Relaxed crystal structures

NaAsN2 (I-42d), relaxed in r2SCAN:
{"group": "I-42d", "cell": {"a": 5.253, "c": 7.244}, "sites": [["As", "4a", 0, 0, 0], ["Na", "4b", 0, 0, 0.5], ["N", "8d", 0.1573, 0.25, 0.125]]}

BaZrN2 (I-42d), relaxed in r2SCAN:
{"group": "I-42d", "cell": {"a": 6.004, "c": 8.625}, "sites": [["Zr", "4a", 0, 0, 0], ["Ba", "4b", 0, 0, 0.5], ["N", "8d", 0.1584, 0.25, 0.125]]}
